Relaxed structures from a DFT study of a free-standing (011) film of 8 cation layers cut from monoclinic (P21/c) Hf0.5Zr0.5O2; Hf and Zr in alternate planes, with 3 H2O taken up on each face per 38 Å² cell

They can include metastable forms, forms that only their symmetry keeps from distorting, and reference structures, such as a clean host or a free molecule. Many lattices were held, and may come from another functional. Learned potentials proposed many of the starting structures, and made any amorphous part.

A film (12 H, 8 Hf, 38 O and 8 Zr atoms), relaxed in r2SCAN+rVV10:
66
Lattice="5.1073 0 0 0.8419 7.3607 0 0 0 31.9" pbc="T T F"
H 3.176 4.401 7.009
H 0.821 1.365 7.177
O 0.993 5.226 7.633
H 1.12 6.201 7.602
H 5.118 5.041 7.706
O 0.824 0.707 7.876
O 3.594 4.343 7.873
H 4.176 0.409 8.562
H 5.023 3.116 8.665
O 3.482 0.086 9.168
O 0.625 3.025 9.327
Zr 2.247 4.552 9.475
Hf 1.718 1.059 9.742
O 1.699 6.485 9.879
O 2.959 2.673 10.185
O 3.916 5.006 10.537
Zr 5.116 6.572 11.051
O 0.228 1.224 11.259
Hf 4.609 3.183 11.382
O 1.086 4.575 11.489
O 2.616 0.344 11.589
O 3.41 3.621 12.913
O 5.762 6.602 13.077
Zr 1.385 0.722 13.157
O 0.667 2.741 13.29
Hf 1.751 4.689 13.494
O 3.005 6.23 13.946
O 3.033 1.253 14.262
Zr 4.236 2.812 14.765
O 5.31 4.787 14.969
Hf 4.651 6.798 15.049
O 0.264 0.895 15.169
O 2.543 3.87 15.308
O 3.435 7.233 16.603
O 4.897 2.856 16.794
Zr 1.355 4.32 16.889
O 5.797 6.354 16.962
Hf 0.921 0.944 17.176
O 2.149 2.477 17.667
O 3.015 4.859 17.987
Zr 4.248 6.429 18.444
O 4.489 1.039 18.64
Hf 3.779 3.036 18.782
O 5.347 4.506 18.888
O 1.725 0.124 18.996
O 2.528 3.404 20.33
O 4.91 6.542 20.471
Zr 0.556 0.58 20.554
O 4.926 2.553 20.67
Hf 0.888 4.539 20.888
O 2.104 6.086 21.377
O 2.21 1.068 21.755
O 4.311 4.64 22.054
Zr 3.441 2.707 22.208
Hf 3.766 6.563 22.44
O 4.524 0.716 22.64
O 1.646 3.674 22.749
H 0.136 0.607 23.287
H 0.953 3.376 23.372
O 2.424 6.742 24.024
O 4.353 3.086 24.088
H 0.879 6.067 24.192
H 4.863 4.926 24.321
O 5.002 5.899 24.269
H 4.364 2.43 24.791
H 2.836 6.686 24.891

A film (12 H, 8 Hf, 38 O and 8 Zr atoms), relaxed in r2SCAN+rVV10:
66
Lattice="5.1073 0 0 0.8419 7.3607 0 0 0 31.9" pbc="T T F"
H 3.043 4.14 6.998
H 1.397 0.365 7.229
H 4.945 4.767 7.728
O 0.801 5.093 7.728
O 1.068 1.03 7.839
O 3.471 4.236 7.854
H 0.723 6.045 7.886
H 4.153 0.538 8.574
H 5.099 2.95 8.665
O 3.516 0.096 9.156
O 0.596 2.968 9.424
Zr 2.224 4.499 9.504
Hf 1.731 1.044 9.773
O 1.693 6.465 9.812
O 2.947 2.648 10.276
O 3.929 4.988 10.503
Zr 5.135 6.548 11.057
O 0.223 1.186 11.299
Hf 4.617 3.169 11.403
O 1.092 4.583 11.502
O 2.608 0.26 11.604
O 3.434 3.66 12.939
O 5.762 6.579 13.094
Zr 1.388 0.706 13.176
O 0.68 2.739 13.296
Hf 1.754 4.683 13.518
O 2.991 6.23 14.007
O 3.059 1.249 14.238
Zr 4.244 2.814 14.778
O 5.312 4.784 14.995
Hf 4.661 6.8 15.063
O 0.277 0.901 15.179
O 2.534 3.839 15.324
O 3.456 7.268 16.619
O 4.898 2.854 16.81
Zr 1.357 4.323 16.907
O 5.808 6.362 16.973
Hf 0.926 0.951 17.19
O 2.143 2.486 17.703
O 3.031 4.867 17.98
Zr 4.255 6.441 18.455
O 4.494 1.047 18.658
Hf 3.786 3.045 18.795
O 5.355 4.518 18.899
O 1.723 0.118 19.006
O 2.539 3.427 20.343
O 4.913 6.55 20.483
Zr 0.559 0.589 20.566
O 4.934 2.566 20.681
Hf 0.892 4.551 20.902
O 2.105 6.099 21.396
O 2.219 1.08 21.756
O 4.316 4.653 22.069
Zr 3.446 2.72 22.218
Hf 3.771 6.577 22.45
O 4.53 0.729 22.649
O 1.649 3.683 22.761
H 0.142 0.619 23.297
H 0.956 3.385 23.383
O 2.429 6.767 24.034
O 4.357 3.096 24.099
H 0.883 6.084 24.203
H 4.869 4.941 24.332
O 5.007 5.915 24.28
H 4.369 2.438 24.799
H 2.84 6.717 24.902

A film (12 H, 8 Hf, 38 O and 8 Zr atoms), relaxed in r2SCAN+rVV10:
66
Lattice="5.1073 0 0 0.8419 7.3607 0 0 0 31.8" pbc="T T F"
H 3.176 4.374 6.99
H 0.826 1.356 7.16
O 0.994 5.208 7.613
H 1.119 6.182 7.583
H 5.119 5.022 7.687
O 0.828 0.696 7.858
O 3.594 4.322 7.855
H 4.181 0.399 8.544
H 5.025 3.102 8.649
O 3.487 0.078 9.151
O 0.627 3.011 9.312
Zr 2.25 4.538 9.458
Hf 1.721 1.044 9.725
O 1.7 6.471 9.856
O 2.957 2.659 10.178
O 3.924 4.992 10.509
Zr 5.12 6.559 11.033
O 0.228 1.21 11.243
Hf 4.614 3.173 11.364
O 1.09 4.568 11.473
O 2.611 0.318 11.571
O 3.422 3.632 12.897
Zr 1.388 0.715 13.142
O 5.763 6.591 13.062
O 0.672 2.735 13.266
Hf 1.754 4.679 13.48
O 2.998 6.224 13.954
O 3.052 1.245 14.216
Zr 4.242 2.809 14.746
O 5.308 4.782 14.957
Hf 4.661 6.8 15.026
O 0.275 0.902 15.152
O 2.528 3.832 15.289
O 3.454 7.278 16.585
O 4.892 2.849 16.781
Zr 1.351 4.321 16.875
O 5.805 6.366 16.93
Hf 0.919 0.95 17.168
O 2.127 2.488 17.703
O 3.039 4.867 17.917
Zr 4.25 6.444 18.405
O 4.482 1.052 18.642
Hf 3.787 3.062 18.768
O 5.357 4.535 18.853
O 1.705 0.086 18.981
O 2.574 3.517 20.329
O 4.929 6.519 20.443
Zr 0.554 0.631 20.55
O 4.953 2.618 20.629
Hf 0.888 4.573 20.874
O 2.083 6.135 21.442
O 2.239 1.119 21.651
Zr 3.464 2.748 22.219
O 4.413 4.685 22.215
Hf 3.816 6.633 22.311
O 4.588 0.775 22.564
O 1.614 3.65 22.664
H 5.194 0.892 23.36
H 1.388 3.971 23.54
O 3.42 2.68 24.255
O 3.404 6.451 24.254
H 1.739 1.843 24.575
O 0.984 1.226 24.689
H 1.448 0.37 24.81
H 4.102 2.214 24.756
H 3.541 5.645 24.76
